Relaxed point defects in CdIn2GeP4 (I-42m)

Each is one defect in a periodic cell, named by the atoms that it adds and removes. Nearby atoms may have rearranged, and its site needn't be the most stable one. Unless it was free, the lattice is the bulk crystal's, which may come from another functional.

One P vacancy (Cd6Ge6In12P23, charge +3), relaxed in r2SCAN:
47
Lattice="2.9182 -8.7547 -5.6581 2.9182 8.7547 -5.6581 8.7547 -2.9182 5.6581" pbc="T T T"
In 5.869 -2.963 -8.479
P 7.208 -4.507 -7.017
P 10.281 -1.401 -6.975
P 4.507 -1.331 -7.045
P 4.461 4.444 -6.981
Ge 5.832 -5.847 -5.713
Cd 8.725 -2.988 -5.649
Ge 5.528 -0.297 -5.32
P 4.555 -4.42 -4.369
P 13.004 -1.385 -4.364
P 4.459 7.165 -4.36
P 7.227 -7.11 -4.332
P 10.353 -4.454 -4.313
P 7.219 -1.37 -4.288
P 10.301 1.312 -4.328
P 4.445 1.376 -4.282
P 7.163 4.451 -4.333
In 2.686 -5.49 -3.182
In 6.174 -8.987 -3.15
In 8.822 -5.809 -2.83
In 5.834 -2.919 -2.756
In 11.63 -2.869 -2.799
In 2.851 -0.026 -2.791
In 8.739 0.031 -2.778
In 5.871 2.887 -2.793
In 11.655 2.911 -2.83
In 8.756 5.798 -2.825
P 10.109 -7.414 -1.367
P 7.472 -4.233 -1.379
P 1.536 1.571 -1.35
P 4.273 -1.543 -1.333
P 10.1 -1.536 -1.322
P 7.411 1.574 -1.303
P 10.12 4.264 -1.342
Ge 8.739 -8.75 -0.05
Cd 11.638 -5.83 -0.035
Ge 2.931 -2.933 -0.038
Ge 8.769 -2.889 0.024
Cd 5.861 0.004 0.001
Cd 11.618 -0.002 0.011
Ge 8.779 2.933 0.022
Cd 6.104 -5.588 0.221
P 10.108 -4.288 1.332
P 7.379 -1.574 1.351
P 10.115 1.574 1.359
In 8.746 -0.004 2.803
Cd 8.757 -2.919 5.616

One P vacancy (Cd6Ge6In12P23, charge -3), loosely relaxed in r2SCAN:
47
Lattice="2.9182 -8.7547 -5.6581 2.9182 8.7547 -5.6581 8.7547 -2.9182 5.6581" pbc="T T T"
Cd 5.844 -0.035 -11.266
In 5.853 -2.782 -8.511
In 6.097 2.503 -8.52
P 10.148 -1.225 -7.189
P 7.216 -4.418 -7.067
P 4.645 4.315 -7.042
P 4.488 -1.327 -6.94
Cd 8.715 2.628 -5.915
Ge 5.874 -5.76 -5.698
Cd 8.759 -2.823 -5.701
Ge 11.567 -0.051 -5.73
Ge 5.998 0.203 -5.747
Cd 2.983 2.921 -5.625
Ge 5.811 5.805 -5.59
P 7.169 -7.15 -4.352
P 10.33 -4.438 -4.36
P 12.969 -1.337 -4.391
P 7.264 4.335 -4.427
P 4.466 -4.485 -4.337
P 7.142 -1.39 -4.285
P 4.449 1.3 -4.256
P 10.276 1.314 -4.308
P 4.594 7.35 -4.192
In 8.748 -5.797 -2.891
In 5.826 2.898 -2.854
In 8.677 5.8 -2.861
In 5.84 -2.968 -2.812
In 11.729 -2.92 -2.829
In 8.733 -0.082 -2.822
In 2.899 -0.015 -2.774
In 11.721 2.769 -2.802
In 5.549 -8.005 -2.446
P 10.058 -7.392 -1.366
P 10.133 4.243 -1.369
P 7.416 -4.305 -1.299
P 4.262 -1.608 -1.315
P 10.151 -1.566 -1.307
P 7.394 1.538 -1.335
P 1.549 1.592 -1.322
Cd 11.66 -5.843 -0.028
Ge 8.776 -2.937 0.018
Cd 5.797 -0.018 0.016
Ge 8.76 2.918 -0.009
P 10.135 1.593 1.346
P 10.099 -4.316 1.389
P 7.398 -1.579 1.357
In 8.751 0.02 2.837

One P vacancy (Cd6Ge6In12P23, charge +1), relaxed in r2SCAN:
47
Lattice="2.9182 -8.7547 -5.6581 2.9182 8.7547 -5.6581 8.7547 -2.9182 5.6581" pbc="T T T"
In 5.778 -2.904 -8.462
In 5.906 2.685 -8.267
P 7.153 -4.48 -7.004
P 4.451 -1.358 -6.95
P 4.512 4.434 -6.994
P 10.331 -1.396 -6.93
Ge 5.84 0.218 -5.876
Ge 5.81 -5.847 -5.666
Cd 2.929 -2.981 -5.562
Cd 8.668 -2.917 -5.628
P 7.128 -1.232 -4.444
P 4.444 1.38 -4.362
P 7.231 -7.153 -4.33
P 10.281 -4.475 -4.342
P 13.04 -1.403 -4.254
P 10.299 1.336 -4.33
P 7.164 4.468 -4.315
P 4.459 7.178 -4.319
P 4.465 -4.61 -4.202
In 6.103 -8.934 -3.028
In 5.803 -2.839 -2.93
In 2.912 0.001 -2.867
In 8.696 -0.017 -2.858
In 8.793 -5.83 -2.804
In 11.634 -2.973 -2.811
In 5.776 2.895 -2.837
In 11.695 2.881 -2.833
In 8.774 5.807 -2.824
P 7.427 -4.175 -1.444
P 4.269 -1.543 -1.36
P 10.103 -1.532 -1.365
P 1.556 1.547 -1.358
P 7.379 1.576 -1.37
P 10.126 -7.407 -1.321
P 10.129 4.245 -1.34
Ge 8.795 -8.75 0.036
Ge 2.931 -2.922 -0.028
Ge 8.765 -2.879 -0.013
Cd 5.859 -0.007 -0.032
Cd 11.628 0.035 0.018
Ge 8.726 2.924 -0.008
Cd 6.071 -5.584 0.153
P 10.089 -4.279 1.328
P 7.386 -1.561 1.343
P 10.073 1.584 1.344
In 8.753 -0.005 2.828
Cd 8.743 -2.909 5.64

One P vacancy (Cd6Ge6In12P23, charge -1), loosely relaxed in r2SCAN:
47
Lattice="2.9182 -8.7547 -5.6581 2.9182 8.7547 -5.6581 8.7547 -2.9182 5.6581" pbc="T T T"
In 5.797 -2.858 -8.487
P 10.162 -1.196 -7.086
P 4.642 4.282 -7.066
P 7.205 -4.426 -7.042
P 4.537 -1.291 -6.944
Ge 5.865 -5.772 -5.708
Cd 2.938 -2.887 -5.688
Cd 8.74 -2.849 -5.663
Ge 5.988 0.238 -5.693
Ge 5.815 5.788 -5.676
Cd 2.965 2.906 -5.626
P 7.213 -7.158 -4.4
P 4.477 -4.486 -4.351
P 10.323 -4.449 -4.355
P 7.148 -1.37 -4.299
P 13.03 -1.352 -4.291
P 10.293 1.279 -4.301
P 7.147 4.434 -4.306
P 4.483 7.191 -4.325
P 4.406 1.301 -4.242
In 5.543 -8.39 -2.881
In 8.766 -5.836 -2.888
In 5.808 -2.923 -2.855
In 3.31 -6.209 -2.821
In 11.705 -2.952 -2.804
In 8.715 -0.099 -2.805
In 2.859 -0.013 -2.778
In 11.73 2.79 -2.809
In 5.765 2.86 -2.817
In 8.664 5.876 -2.816
P 10.107 -7.38 -1.36
P 7.421 -4.268 -1.381
P 7.397 1.546 -1.356
P 10.104 4.245 -1.398
P 4.251 -1.598 -1.334
P 10.129 -1.587 -1.304
P 1.529 1.587 -1.32
Ge 8.744 -8.767 -0.038
Ge 8.76 -2.937 0.026
Cd 5.832 -0.032 -0.025
Ge 8.747 2.918 -0.017
Cd 11.627 5.814 -0.003
Cd 6.021 -5.684 0.186
P 10.116 1.575 1.32
P 10.09 -4.32 1.369
P 7.379 -1.581 1.353
In 8.754 0.008 2.815

One P vacancy (Cd6Ge6In12P23, charge +2, atomic moments summing to 0.5 μB), relaxed in r2SCAN:
47
Lattice="2.9182 -8.7547 -5.6581 2.9182 8.7547 -5.6581 8.7547 -2.9182 5.6581" pbc="T T T"
In 5.816 -2.936 -8.46
P 7.194 -4.491 -7.009
P 10.289 -1.408 -6.961
P 4.498 -1.345 -6.985
P 4.447 4.449 -6.963
Ge 5.827 -5.849 -5.711
Cd 8.701 -2.96 -5.609
Ge 5.816 -0.005 -5.612
P 7.221 -7.124 -4.329
P 4.543 -4.458 -4.335
P 10.334 -4.469 -4.318
P 7.192 -1.353 -4.303
P 12.997 -1.4 -4.342
P 4.462 1.348 -4.295
P 10.299 1.31 -4.32
P 7.155 4.453 -4.322
P 4.452 7.164 -4.339
In 6.138 -8.969 -3.101
In 2.705 -5.558 -3.103
In 8.806 -5.814 -2.818
In 5.83 -2.876 -2.802
In 11.652 -2.934 -2.78
In 2.888 -0.023 -2.833
In 8.73 -0.018 -2.802
In 5.82 2.881 -2.812
In 11.652 2.906 -2.828
In 8.754 5.799 -2.829
P 7.443 -4.226 -1.387
P 1.545 1.556 -1.363
P 10.113 -7.411 -1.349
P 4.263 -1.546 -1.335
P 10.113 -1.549 -1.324
P 7.405 1.569 -1.336
P 10.112 4.259 -1.336
Ge 8.745 -8.75 -0.031
Cd 11.654 -5.837 0.001
Ge 2.929 -2.927 -0.027
Ge 8.766 -2.895 0.014
Cd 5.859 0.005 -0.012
Ge 8.757 2.915 0.015
Cd 11.64 -0.031 0.057
Cd 6.078 -5.607 0.208
P 10.096 -4.291 1.338
P 7.378 -1.573 1.347
P 10.105 1.565 1.353
In 8.743 -0.006 2.812
Cd 8.758 -2.92 5.619

One P vacancy (Cd6Ge6In12P23, charge -2, atomic moments summing to 0.5 μB), loosely relaxed in r2SCAN:
47
Lattice="2.9182 -8.7547 -5.6581 2.9182 8.7547 -5.6581 8.7547 -2.9182 5.6581" pbc="T T T"
Cd 5.829 -0.019 -11.259
In 5.827 -2.811 -8.487
In 6.166 2.596 -8.42
P 7.213 -4.421 -7.052
P 10.198 -1.258 -7.129
P 4.617 4.347 -7.029
P 4.495 -1.319 -6.928
Cd 8.664 2.657 -5.93
Ge 5.874 -5.771 -5.698
Cd 8.74 -2.834 -5.673
Ge 11.632 -0.048 -5.699
Ge 5.959 0.233 -5.723
Cd 2.96 2.914 -5.626
Ge 5.819 5.824 -5.607
P 7.216 -7.15 -4.383
P 10.332 -4.434 -4.357
P 10.266 1.309 -4.354
P 7.225 4.347 -4.423
P 4.485 -4.485 -4.332
P 7.14 -1.357 -4.299
P 13.031 -1.327 -4.291
P 4.41 1.308 -4.24
P 4.563 7.309 -4.2
In 8.767 -5.802 -2.883
In 8.689 5.797 -2.874
In 5.843 -2.937 -2.831
In 11.719 -2.932 -2.808
In 8.737 -0.075 -2.83
In 2.869 -0.015 -2.77
In 11.692 2.795 -2.833
In 5.802 2.892 -2.847
In 5.637 -8.187 -2.6
P 10.084 -7.394 -1.362
P 7.403 1.55 -1.354
P 10.131 4.255 -1.364
P 7.395 -4.311 -1.33
P 4.255 -1.597 -1.326
P 10.128 -1.578 -1.313
P 1.538 1.588 -1.311
Cd 11.666 -5.843 -0.019
Ge 8.753 -2.948 0.01
Cd 5.826 -0.025 -0.018
Ge 8.754 2.922 -0.011
P 7.393 -1.581 1.348
P 10.127 1.592 1.339
P 10.091 -4.315 1.373
In 8.757 0.012 2.828

One P vacancy (Cd6Ge6In12P23, charge -4, atomic moments summing to 0.5 μB), relaxed in r2SCAN:
47
Lattice="2.9182 -8.7547 -5.6581 2.9182 8.7547 -5.6581 8.7547 -2.9182 5.6581" pbc="T T T"
Cd 5.854 -0.013 -11.204
In 5.854 -2.79 -8.501
In 6.11 2.531 -8.266
In 8.382 0.589 -8.031
P 10.226 -1.273 -7.186
P 4.575 4.405 -7.061
P 7.203 -4.443 -7.045
P 4.475 -1.334 -6.95
Cd 8.614 2.645 -5.968
Ge 6.052 0.224 -5.87
Ge 5.859 -5.786 -5.658
Cd 2.923 -2.945 -5.668
Cd 8.776 -2.831 -5.717
Ge 11.603 -0.079 -5.716
Cd 2.993 2.936 -5.647
Ge 5.779 5.831 -5.604
P 10.327 -4.45 -4.355
P 10.259 1.34 -4.365
P 7.251 4.355 -4.432
P 7.135 -7.19 -4.3
P 4.444 -4.522 -4.296
P 7.148 -1.385 -4.324
P 13.043 -1.28 -4.319
P 4.475 1.302 -4.308
P 4.607 7.365 -4.143
In 8.737 -5.821 -2.884
In 11.751 -2.907 -2.853
In 8.736 -0.068 -2.866
In 5.816 2.904 -2.871
In 8.706 5.787 -2.866
In 5.857 -2.967 -2.841
In 2.925 -0.004 -2.807
In 11.672 2.813 -2.828
P 10.074 -7.401 -1.365
P 7.392 1.539 -1.351
P 7.409 -4.314 -1.303
P 4.275 -1.607 -1.337
P 10.158 -1.549 -1.34
P 1.556 1.572 -1.325
P 10.14 4.266 -1.331
Ge 8.785 -2.927 -0.019
Cd 5.777 -0.003 0.018
Ge 8.755 2.915 -0.013
P 7.405 -1.578 1.332
P 10.135 1.589 1.343
P 10.098 -4.301 1.368
In 8.759 0.006 2.834

One Cd vacancy (Cd5Ge6In12P24, charge -2), relaxed in r2SCAN:
47
Lattice="2.9182 -8.7547 -5.6581 2.9182 8.7547 -5.6581 8.7547 -2.9182 5.6581" pbc="T T T"
In 5.892 -2.871 -8.588
In 8.697 -0.074 -8.574
In 5.771 2.865 -8.584
P 7.183 1.347 -7.051
P 7.198 -4.451 -7.032
P 4.483 -1.36 -7.044
P 10.328 -1.322 -7.03
P 4.508 4.461 -7.018
Ge 5.824 -5.842 -5.72
Cd 8.783 -2.909 -5.695
Ge 5.827 0.004 -5.684
Cd 8.74 2.897 -5.68
Ge 11.681 0 -5.608
Ge 5.83 5.826 -5.606
P 13.109 -1.447 -4.503
P 4.395 7.268 -4.509
P 7.169 -7.179 -4.321
P 4.493 -4.487 -4.332
P 10.324 -4.491 -4.327
P 7.192 -1.356 -4.336
P 4.467 1.335 -4.305
P 10.311 1.392 -4.293
P 7.233 4.463 -4.296
In 11.729 -2.863 -2.913
In 8.758 -5.842 -2.842
In 5.831 -2.919 -2.834
In 8.752 0.004 -2.83
In 5.841 2.911 -2.831
In 2.861 0.049 -2.746
In 11.619 2.97 -2.725
In 8.815 5.767 -2.732
P 10.119 -1.582 -1.359
P 10.099 -7.4 -1.339
P 7.407 -4.272 -1.344
P 4.265 -1.585 -1.336
P 7.374 1.531 -1.327
P 1.472 1.466 -1.17
P 10.207 4.361 -1.145
Cd 11.672 -5.825 -0.009
Ge 8.762 -2.917 0.027
Cd 5.817 -0.031 0.034
Cd 11.671 0.008 -0.007
Ge 8.772 2.919 -0.032
P 10.11 -4.281 1.376
P 7.403 -1.575 1.385
P 10.084 1.543 1.359
In 8.811 -0.055 2.917

One Cd vacancy (Cd5Ge6In12P24, charge -1, atomic moments summing to 0.5 μB), relaxed in r2SCAN:
47
Lattice="2.9182 -8.7547 -5.6581 2.9182 8.7547 -5.6581 8.7547 -2.9182 5.6581" pbc="T T T"
In 5.812 -2.893 -8.565
In 5.757 2.86 -8.61
P 7.197 -4.445 -7.04
P 4.466 -1.348 -7.037
P 10.326 -1.329 -7.03
P 7.161 1.369 -7.044
P 4.493 4.45 -7.043
Ge 5.816 -5.832 -5.717
Cd 8.785 -2.912 -5.688
Ge 5.828 -0.001 -5.681
Cd 8.728 2.918 -5.68
Ge 11.671 0.011 -5.611
P 13.104 -1.456 -4.53
P 4.468 7.199 -4.421
P 7.191 -7.161 -4.332
P 4.487 -4.486 -4.331
P 10.325 -4.49 -4.32
P 7.198 -1.358 -4.339
P 4.468 1.341 -4.316
P 10.294 1.402 -4.298
P 7.208 4.499 -4.274
In 5.805 -8.749 -2.89
In 11.727 -2.852 -2.921
In 8.769 -5.839 -2.83
In 5.846 -2.928 -2.845
In 8.757 -0.001 -2.833
In 2.868 0.055 -2.763
In 5.832 2.906 -2.835
In 11.621 2.968 -2.747
In 8.836 5.782 -2.725
P 4.283 -1.571 -1.362
P 10.123 -1.582 -1.362
P 10.105 -7.406 -1.33
P 7.407 -4.273 -1.338
P 7.379 1.536 -1.334
P 1.486 1.434 -1.144
P 10.232 4.341 -1.12
Cd 11.668 -5.826 -0.002
Ge 2.931 -2.943 -0.034
Ge 8.77 -2.918 0.02
Cd 5.823 -0.024 0.032
Cd 11.667 0.005 -0.012
Ge 8.763 2.914 -0.022
P 10.113 -4.276 1.375
P 7.406 -1.579 1.382
P 10.067 1.509 1.366
In 8.788 -0.084 2.938

One Ge vacancy (Cd6Ge5In12P24, charge -4), relaxed in r2SCAN:
47
Lattice="2.9182 -8.7547 -5.6581 2.9182 8.7547 -5.6581 8.7547 -2.9182 5.6581" pbc="T T T"
Cd 5.814 -0.012 -11.247
In 5.705 -2.844 -8.411
In 8.685 0.131 -8.426
P 7.178 -4.431 -6.997
P 10.291 -1.343 -7.008
P 4.513 4.458 -6.998
P 4.611 -1.218 -6.887
P 7.067 1.236 -6.905
Cd 2.996 -2.826 -5.802
Cd 8.665 2.821 -5.768
Ge 5.829 -5.786 -5.66
Ge 11.671 -0.018 -5.638
Cd 8.671 -2.839 -5.536
Cd 3.013 2.849 -5.531
P 7.208 -7.194 -4.366
P 10.312 -4.474 -4.357
P 7.087 -1.244 -4.416
P 4.596 1.24 -4.424
P 4.485 -4.422 -4.328
P 13.011 -1.344 -4.255
P 10.296 1.324 -4.297
P 7.158 4.449 -4.317
P 4.49 7.18 -4.268
In 8.751 -5.823 -2.852
In 5.981 -2.86 -2.895
In 8.707 -0.17 -2.882
In 2.991 0.137 -2.895
In 5.677 2.855 -2.884
In 3.064 -5.887 -2.778
In 11.696 2.884 -2.832
In 8.709 5.828 -2.836
In 11.738 -3.044 -2.744
P 4.27 -1.575 -1.402
P 7.413 1.56 -1.429
P 10.101 -7.395 -1.338
P 7.403 -4.309 -1.295
P 10.168 -1.573 -1.311
P 1.533 1.557 -1.303
P 10.104 4.26 -1.349
Cd 5.846 -0.004 -0.085
Ge 2.924 -2.891 0
Ge 8.799 -2.934 0.001
Ge 8.719 2.886 -0.018
P 7.398 -1.577 1.334
P 10.109 1.552 1.305
P 10.139 -4.273 1.368
In 8.761 0.007 2.83

One Ge vacancy (Cd6Ge5In12P24, charge -3, atomic moments summing to 0.5 μB), relaxed in r2SCAN:
47
Lattice="2.9182 -8.7547 -5.6581 2.9182 8.7547 -5.6581 8.7547 -2.9182 5.6581" pbc="T T T"
Cd 5.824 -0.002 -11.255
In 5.697 -2.838 -8.431
P 7.162 -4.438 -7.025
P 10.287 -1.327 -7.016
P 4.523 4.447 -7.003
P 4.595 -1.232 -6.893
P 7.073 1.237 -6.899
Cd 8.676 2.835 -5.794
Ge 5.835 -5.792 -5.659
Cd 8.643 -2.813 -5.627
Ge 11.673 -0.014 -5.641
Cd 3.038 2.814 -5.609
Ge 5.824 5.843 -5.627
P 7.209 -7.193 -4.367
P 10.291 -4.451 -4.367
P 4.641 1.186 -4.357
P 4.479 -4.426 -4.341
P 13.017 -1.338 -4.262
P 7.049 -1.205 -4.343
P 10.302 1.342 -4.312
P 7.176 4.443 -4.316
P 4.484 7.187 -4.264
In 8.753 -5.824 -2.86
In 5.909 -2.869 -2.861
In 8.725 -0.094 -2.855
In 2.976 0.074 -2.858
In 5.741 2.864 -2.854
In 5.763 -8.614 -2.776
In 3.071 -5.896 -2.784
In 11.748 -3.047 -2.771
In 11.693 2.884 -2.825
In 8.711 5.825 -2.826
P 4.254 -1.589 -1.353
P 7.417 1.566 -1.385
P 10.096 -7.394 -1.345
P 7.407 -4.29 -1.321
P 10.164 -1.59 -1.336
P 1.546 1.562 -1.319
P 10.113 4.267 -1.343
Cd 11.737 -5.754 -0.153
Cd 5.845 -0.011 -0.06
Ge 8.786 -2.928 0.002
Ge 8.737 2.902 -0.008
P 7.394 -1.579 1.344
P 10.13 1.529 1.298
P 10.131 -4.282 1.356
In 8.758 0.009 2.828

One In vacancy (Cd6Ge6In11P24, charge -3), relaxed in r2SCAN:
47
Lattice="2.9182 -8.7547 -5.6581 2.9182 8.7547 -5.6581 8.7547 -2.9182 5.6581" pbc="T T T"
In 5.841 -2.881 -8.497
In 8.662 0.094 -8.399
P 6.943 1.454 -7.17
P 4.692 4.388 -7.203
P 7.218 -4.477 -7.034
P 4.459 -1.389 -6.955
P 10.297 -1.338 -7.03
Cd 8.616 2.819 -5.786
Cd 3.061 2.987 -5.803
Cd 8.767 -2.915 -5.665
Ge 5.924 0 -5.702
Ge 5.721 5.834 -5.713
Ge 5.821 -5.753 -5.609
Ge 11.689 -0.077 -5.592
Cd 2.999 -3.053 -5.539
Cd 14.499 -2.768 -5.525
P 4.5 1.331 -4.35
P 10.298 1.387 -4.352
P 7.17 4.502 -4.378
P 7.187 -7.194 -4.316
P 10.34 -4.478 -4.29
P 7.179 -1.403 -4.278
P 4.47 7.256 -4.313
P 4.372 -4.723 -4.144
P 13.135 -1.113 -4.113
In 5.744 -3.022 -2.89
In 11.785 -2.854 -2.88
In 8.784 -0.017 -2.853
In 5.849 2.919 -2.873
In 8.754 -5.847 -2.808
In 2.919 0.003 -2.841
In 11.717 2.849 -2.75
In 8.719 5.827 -2.846
P 7.417 1.563 -1.355
P 10.101 -7.419 -1.313
P 7.376 -4.286 -1.332
P 4.267 -1.576 -1.346
P 10.14 -1.575 -1.346
P 1.588 1.567 -1.318
P 10.127 4.314 -1.327
Ge 8.771 -2.934 -0.004
Cd 5.822 -0.005 -0.009
Ge 8.772 2.938 0.003
P 10.105 -4.306 1.346
P 7.413 -1.566 1.346
P 10.143 1.543 1.307
In 8.78 0.007 2.852

One In vacancy (Cd6Ge6In11P24, charge -2, atomic moments summing to 0.5 μB), relaxed in r2SCAN:
47
Lattice="2.9182 -8.7547 -5.6581 2.9182 8.7547 -5.6581 8.7547 -2.9182 5.6581" pbc="T T T"
In 5.838 -2.886 -8.5
P 4.678 4.355 -7.168
P 7.205 -4.474 -7.032
P 4.437 -1.39 -6.973
P 10.287 -1.338 -7.03
P 7.102 1.419 -7.038
Cd 3.024 2.983 -5.777
Cd 8.757 -2.918 -5.672
Ge 5.85 -0.007 -5.685
Ge 5.739 5.826 -5.713
Ge 5.814 -5.755 -5.619
Ge 11.693 -0.077 -5.613
Cd 2.986 -3.06 -5.537
Cd 14.489 -2.76 -5.541
P 7.199 -7.185 -4.334
P 10.331 -4.478 -4.306
P 7.174 -1.388 -4.303
P 4.472 1.343 -4.334
P 10.307 1.368 -4.348
P 7.162 4.514 -4.35
P 4.448 7.243 -4.342
P 4.367 -4.739 -4.132
P 13.119 -1.115 -4.112
In 5.735 -3.016 -2.904
In 11.754 -2.854 -2.899
In 5.841 2.918 -2.86
In 5.779 -8.694 -2.829
In 8.764 -5.847 -2.816
In 2.905 -0.007 -2.826
In 8.767 -0.017 -2.849
In 11.729 2.845 -2.773
In 8.737 5.832 -2.841
P 7.399 -4.261 -1.356
P 10.135 -1.569 -1.352
P 7.413 1.565 -1.356
P 10.102 -7.423 -1.318
P 4.269 -1.581 -1.347
P 1.581 1.568 -1.318
P 10.141 4.306 -1.332
Cd 5.779 -5.831 -0.053
Ge 8.775 -2.923 -0.005
Cd 5.832 -0.013 -0.017
Ge 8.77 2.939 -0.007
P 10.108 -4.309 1.341
P 7.414 -1.565 1.344
P 10.132 1.553 1.311
In 8.78 0.004 2.845

One interstitial P atom (Cd6Ge6In12P25, charge +1), loosely relaxed in r2SCAN:
49
Lattice="2.9182 -8.7547 -5.6581 2.9182 8.7547 -5.6581 8.7547 -2.9182 5.6581" pbc="T T T"
In 5.953 -2.925 -8.422
In 8.653 -0.028 -8.361
P 4.555 -1.367 -6.982
P 10.379 -1.324 -7.04
P 4.409 4.381 -6.976
P 7.266 -4.495 -6.914
P 7.164 1.385 -6.928
Cd 8.852 -2.894 -5.665
Ge 5.741 -5.699 -5.602
Ge 5.852 0.005 -5.601
Cd 2.938 2.841 -5.578
Ge 5.756 5.698 -5.621
P 10.429 -4.469 -4.364
P 10.369 1.367 -4.355
P 4.393 -4.351 -4.304
P 7.248 -1.361 -4.311
P 13.091 -1.343 -4.343
P 7.218 4.434 -4.275
P 4.505 7.176 -4.31
P 4.527 1.325 -4.215
P 6.873 -6.976 -4.092
In 8.897 -5.937 -2.97
In 11.808 -2.951 -2.863
In 8.916 -0.096 -2.898
In 2.855 -0.008 -2.874
In 2.935 -5.824 -2.824
In 5.92 -2.939 -2.834
In 5.904 2.838 -2.691
P 4.068 -1.799 -1.483
P 10.225 4.401 -1.458
P 7.488 -4.333 -1.436
P 10.255 -1.611 -1.385
P 10.169 -7.396 -1.348
P 7.719 1.515 -1.266
P 1.635 1.581 -1.292
Ge 8.845 -2.963 -0.153
Ge 8.819 -8.739 -0.015
Cd 5.893 -5.808 -0.032
Cd 11.65 -5.757 -0.028
Cd 0.069 0.024 0.004
Cd 4.688 0.03 -0.041
Ge 8.99 3.043 -0.013
P 7.009 0.514 0.542
P 7.692 -1.482 1.249
P 10.085 -4.261 1.306
P 10.261 1.615 1.362
In 5.882 -2.794 2.692
In 8.804 -5.86 2.822
In 8.929 0.087 2.905

One interstitial P atom (Cd6Ge6In12P25, charge +3), loosely relaxed in r2SCAN:
49
Lattice="2.9182 -8.7547 -5.6581 2.9182 8.7547 -5.6581 8.7547 -2.9182 5.6581" pbc="T T T"
In 5.776 -2.947 -8.44
P 10.296 -1.499 -7.104
P 7.187 -4.481 -7.014
P 4.472 -1.359 -6.973
P 7.073 1.498 -6.856
P 4.68 4.366 -6.75
P 6.873 3.74 -6.522
Ge 11.695 -0.165 -5.773
Ge 5.844 -5.855 -5.718
Cd 8.719 -2.941 -5.646
Cd 2.895 2.86 -5.576
Ge 5.746 -0.042 -5.539
Ge 5.697 6.132 -5.492
P 7.207 -7.162 -4.352
P 4.495 -4.489 -4.391
P 10.35 -4.493 -4.385
P 12.928 -1.606 -4.447
P 6.966 4.473 -4.377
P 7.129 -1.435 -4.281
P 10.441 1.036 -4.211
P 4.408 1.3 -4.249
P 4.321 7.373 -4.159
In 2.955 -6.12 -3.311
In 8.834 -5.861 -2.916
In 5.939 -8.677 -2.826
In 11.612 -3.011 -2.77
In 8.66 -0.132 -2.764
In 2.861 -0.047 -2.793
In 5.756 2.821 -2.777
In 5.719 -2.979 -2.742
P 10.089 -7.458 -1.374
P 7.508 -4.243 -1.427
P 7.406 1.547 -1.358
P 1.54 1.557 -1.367
P 10.202 4.097 -1.442
P 10.131 -1.592 -1.307
P 4.236 -1.52 -1.273
Cd 6.562 -6.089 -0.093
Cd 11.648 -5.883 -0.058
Ge 8.807 -2.95 0.029
Cd 5.854 0.012 0.003
Ge 8.79 2.877 -0.025
P 10.143 -4.352 1.339
P 7.414 -1.594 1.294
P 10.116 1.546 1.339
In 5.954 -3.054 2.723
In 8.9 -6.024 2.766
In 8.748 -0.025 2.796
Cd 8.743 -2.988 5.488

One interstitial P atom (Cd6Ge6In12P25, charge -1), loosely relaxed in r2SCAN:
49
Lattice="2.9182 -8.7547 -5.6581 2.9182 8.7547 -5.6581 8.7547 -2.9182 5.6581" pbc="T T T"
In 5.788 -2.921 -8.568
P 7.262 -4.368 -7.106
P 7.293 1.252 -7.079
P 4.484 4.475 -7.072
P 4.498 -1.39 -7.005
P 9.939 -0.829 -6.335
Ge 5.87 -5.67 -5.749
Ge 5.891 -0.033 -5.69
Ge 5.818 5.78 -5.721
Cd 8.83 -2.982 -5.592
Ge 11.743 0.114 -5.347
P 4.266 7.112 -4.603
P 7.113 -7.11 -4.462
P 7.146 4.258 -4.547
P 4.506 1.332 -4.382
P 10.333 -4.568 -4.267
P 4.497 -4.424 -4.328
P 7.194 -1.364 -4.28
P 13.155 -1.334 -4.231
P 10.4 1.517 -4.081
In 5.609 -8.805 -3.252
In 11.746 -2.948 -2.877
In 2.964 0.02 -2.851
In 5.832 2.88 -2.865
In 8.708 -5.96 -2.825
In 3.034 -5.836 -2.775
In 5.85 -2.906 -2.798
In 8.767 0.029 -2.83
P 7.871 -9.676 -2.635
P 7.45 -4.293 -1.378
P 10.187 -1.572 -1.433
P 1.622 1.67 -1.439
P 10.104 -7.425 -1.272
P 4.268 -1.566 -1.329
P 7.367 1.541 -1.337
P 9.993 4.386 -1.325
Cd 6.002 -6.006 -0.102
Ge 8.867 -2.931 -0.086
Cd 11.656 -5.838 0.012
Cd 11.69 -0.001 -0.047
Ge 8.74 2.902 -0.011
Cd 5.829 -0.03 0.063
P 7.466 -1.682 1.229
P 10.153 -4.253 1.347
P 10.064 1.506 1.304
In 5.787 -3.171 2.521
In 8.645 -0.043 2.792
In 8.773 -5.646 2.972
Cd 8.712 -2.728 5.48

One interstitial P atom (Cd6Ge6In12P25, charge -3), loosely relaxed in r2SCAN:
49
Lattice="2.9182 -8.7547 -5.6581 2.9182 8.7547 -5.6581 8.7547 -2.9182 5.6581" pbc="T T T"
In 8.736 0.006 -8.461
In 5.811 2.819 -8.449
In 5.913 -2.95 -8.287
P 10.411 -1.345 -7.122
P 7.214 -4.611 -6.971
P 4.483 -1.331 -6.985
P 4.48 4.467 -7.001
P 7.169 1.308 -6.926
Cd 9.268 -3.36 -6.137
Cd 3.002 -2.952 -5.654
Ge 11.706 -0.054 -5.654
Ge 5.87 -5.895 -5.573
Ge 5.834 5.842 -5.65
Ge 5.787 -0.052 -5.531
Cd 8.686 2.863 -5.506
P 7.239 -1.553 -4.412
P 4.316 1.393 -4.407
P 7.252 -7.224 -4.26
P 12.988 -1.458 -4.291
P 10.318 1.218 -4.299
P 7.123 4.494 -4.262
P 4.459 7.147 -4.261
P 4.501 -4.552 -4.238
P 11.476 -5.672 -4.049
P 9.136 -3.414 -3.701
In 8.892 -5.776 -2.892
In 11.536 -3.115 -2.935
In 8.777 -0.265 -2.866
In 5.742 2.789 -2.908
In 5.975 -3.022 -2.751
In 2.955 -0.024 -2.796
P 7.417 1.466 -1.576
P 10.155 4.251 -1.551
P 10.133 -7.426 -1.29
P 4.336 -1.604 -1.334
P 10.217 -1.545 -1.225
P 1.597 1.421 -1.192
P 7.377 -4.388 -1.115
Ge 8.15 3.475 -0.61
Cd 5.892 0.064 -0.066
Ge 8.802 -2.909 0.027
Cd 11.531 0.18 0.048
Cd 11.579 5.696 0.029
P 10.169 -4.295 1.349
P 7.503 -1.458 1.301
P 10.141 1.569 1.646
In 8.797 -5.909 2.729
In 5.957 -2.866 2.664
In 8.847 -0.094 3.009
